Relaxed structures: Fm-3m Ac(111) on Fm-3m Au(111)

4 cells of Ac(111) on 7 of Au(111), with [01-1] along [2-31]; the film is strained by −3.9% and −3.9% in the plane and +1.9% along its normal. The learned potential PET-MAD placed the film on the substrate, for up to three pairs of terminations. DFT then relaxed up to 6 Å on each side of the interface, with the rest of the substrate held and the rest of the film rigid, and the same atoms of each slab alone.

The interface (Ac16Au35), relaxed in r2SCAN+rVV10:
51
Lattice="-1.4537 7.5535 0 -5.8147 -5.0357 0 0 0 35.84" pbc="T T F"
Au -5.813 -3.36 7.031
Au -4.359 -0.842 7.031
Au -1.452 -0.842 7.031
Au -5.813 1.676 7.031
Au -2.906 1.676 7.031
Au -4.359 4.194 7.031
Au -1.452 4.194 7.031
Au -4.361 -2.522 9.458
Au -5.814 -0.004 9.458
Au -2.907 -0.004 9.458
Au -4.361 2.514 9.458
Au -1.454 2.514 9.458
Au -2.907 5.032 9.458
Au -1.453 7.55 9.458
Au -5.815 -1.679 11.829
Au -2.907 -1.679 11.829
Au -4.361 0.839 11.829
Au -1.454 0.839 11.829
Au -5.815 3.357 11.829
Au -2.907 3.357 11.829
Au -1.454 5.875 11.829
Au -4.266 -0.877 14.136
Au -5.819 1.789 14.136
Au -1.512 4.135 14.142
Au -2.911 1.649 14.245
Au -5.827 -3.339 14.259
Au -1.421 -0.839 14.262
Au -4.346 4.2 14.315
Au -5.794 0.04 16.234
Au -3.954 -2.081 16.823
Au -4.845 2.713 16.83
Au -2.754 4.607 16.8
Au -3.023 0.575 16.895
Au -0.924 2.452 16.856
Au -1.79 7.251 16.868
Ac -5.743 0.162 19.198
Ac -5.062 -3.643 19.378
Ac -2.131 -1.177 19.385
Ac -2.865 2.641 19.376
Ac -4.269 -1.432 22.636
Ac -4.996 2.335 22.625
Ac -2.047 4.843 22.63
Ac -1.371 1.05 22.662
Ac -4.979 -3.523 25.922
Ac -2.072 -1.005 25.922
Ac -5.706 0.253 25.922
Ac -2.799 2.771 25.922
Ac -3.543 0.667 29.063
Ac -0.636 3.184 29.063
Ac -4.27 4.443 29.063
Ac -1.363 6.961 29.063

The strained slab of Fm-3m Ac(111) alone (Ac16), relaxed in r2SCAN+rVV10:
16
Lattice="-1.4537 7.5535 0 -5.8147 -5.0357 0 0 0 23.04" pbc="T T F"
Ac -2.647 3.297 6.646
Ac -4.828 -2.997 6.653
Ac -1.922 -0.48 6.653
Ac -5.555 0.78 6.658
Ac -4.092 -0.883 9.784
Ac -1.185 1.635 9.781
Ac -4.817 2.895 9.782
Ac -1.912 5.412 9.782
Ac -4.816 -3.005 13.105
Ac -1.909 -0.487 13.105
Ac -5.543 0.772 13.105
Ac -2.636 3.29 13.105
Ac -6.288 -1.333 16.247
Ac -3.38 1.185 16.247
Ac -7.015 2.444 16.247
Ac -4.107 4.962 16.247
